Relaxed crystal structures

Sr2CaCu6(BO3)6 (C2), relaxed in r2SCAN+U:
{"group": "C2", "cell": {"a": 11.128, "b": 8.953, "c": 15.888, "beta": 91.87}, "sites": [["Sr", "2a", 0, 0.0007, 0], ["Sr", "2b", 0, 0.5002, 0.5], ["Sr", "4c", 0.1694, -0.0001, 0.8304], ["Ca", "4c", 0.1659, 0.5006, 0.3352], ["Cu", "4c", 0.0088, 0.1135, 0.6069], ["Cu", "4c", 0.0236, 0.3866, 0.8597], ["Cu", "4c", 0.147, 0.8862, 0.4696], ["Cu", "4c", 0.1605, 0.6137, 0.7231], ["Cu", "4c", 0.1751, 0.6151, 0.9402], ["Cu", "4c", 0.1836, 0.8852, 0.202], ["B", "4c", 0.0467, 0.7047, 0.1591], ["B", "4c", 0.0553, 0.7934, 0.6472], ["B", "4c", 0.1136, 0.2932, 0.6828], ["B", "4c", 0.1145, 0.2071, 0.184], ["B", "4c", 0.2161, 0.2064, 0.4868], ["B", "4c", 0.2234, 0.2954, 0.9806], ["O", "4c", 0.0008, 0.8989, 0.4018], ["O", "4c", 0.0099, 0.1743, 0.1388], ["O", "4c", 0.0174, 0.3268, 0.6293], ["O", "4c", 0.0231, 0.6442, 0.6452], ["O", "4c", 0.0385, 0.6007, 0.8622], ["O", "4c", 0.0327, 0.8541, 0.1397], ["O", "4c", 0.1288, 0.3564, 0.204], ["O", "4c", 0.1316, 0.1008, 0.4669], ["O", "4c", 0.1461, 0.1442, 0.6848], ["O", "4c", 0.152, 0.8268, 0.7003], ["O", "4c", 0.1512, 0.6707, 0.2039], ["O", "4c", 0.1688, 0.4005, 0.9303], ["O", "4c", 0.1687, 0.3987, 0.7325], ["O", "4c", 0.1795, 0.6728, 0.468], ["O", "4c", 0.1856, 0.8287, 0.9615], ["O", "4c", 0.1986, 0.1007, 0.2035], ["O", "4c", 0.1956, 0.1456, 0.9755], ["O", "4c", 0.2019, 0.3557, 0.4665]]}

BaCu2V2O8 (I-42d), relaxed in r2SCAN+U:
{"group": "I-42d", "cell": {"a": 12.819, "c": 8.121}, "sites": [["Ba", "4a", 0, 0, 0], ["Ba", "4b", 0, 0, 0.5], ["Cu", "16e", 0.1583, 0.1755, 0.2564], ["V", "8d", 0.4461, 0.25, 0.125], ["V", "8d", 0.9028, 0.25, 0.125], ["O", "16e", 0.0199, 0.6628, 0.0322], ["O", "16e", 0.0226, 0.6599, 0.5246], ["O", "16e", 0.1304, 0.1825, 0.4895], ["O", "16e", 0.172, 0.677, 0.268]]}

Cu5Zn6V6O26 (P-1), relaxed in r2SCAN+U:
{"group": "P-1", "cell": {"a": 7.876, "b": 8.303, "c": 8.469, "alpha": 106.37, "beta": 107.19, "gamma": 94.54}, "sites": [["Cu", "1a", 0, 0, 0], ["Zn", "2i", 0.1142, 0.7745, 0.2415], ["Zn", "2i", 0.1501, 0.3585, 0.1425], ["Cu", "2i", 0.2695, 0.5801, 0.505], ["Zn", "2i", 0.2798, 0.1541, 0.8446], ["Cu", "2i", 0.5025, 0.2924, 0.6648], ["V", "2i", 0.0686, 0.179, 0.4329], ["V", "2i", 0.267, 0.5819, 0.9248], ["V", "2i", 0.4284, 0.0926, 0.2483], ["O", "2i", -0.0031, -0.0068, 0.2371], ["O", "2i", 0.0964, 0.795, 0.4816], ["O", "2i", 0.1143, 0.3546, 0.3776], ["O", "2i", 0.1161, 0.7134, 0.9769], ["O", "2i", 0.1672, 0.3733, 0.9058], ["O", "2i", 0.2426, 0.1365, 0.0855], ["O", "2i", 0.2556, 0.1722, 0.5979], ["O", "2i", 0.2566, 0.5896, 0.277], ["O", "2i", 0.2889, 0.5739, 0.7339], ["O", "2i", 0.3559, 0.9361, 0.3111], ["O", "2i", 0.4001, 0.9552, 0.8208], ["O", "2i", 0.4736, 0.6673, 0.0872], ["O", "2i", 0.4938, 0.2789, 0.4271]]}

Pr2CuFeO6 (P21/c), relaxed in r2SCAN+U:
{"group": "P2_1/c", "cell": {"a": 5.48, "b": 5.523, "c": 9.499, "beta": 125.28}, "sites": [["Pr", "4e", 0.2587, 0.0403, 0.7497], ["Cu", "2a", 0, 0, 0], ["Fe", "2d", 0.5, 0, 0.5], ["O", "4e", 0.1768, 0.0139, 0.2514], ["O", "4e", 0.2587, 0.7148, 0.0402], ["O", "4e", 0.3255, 0.2175, 0.0406]]}
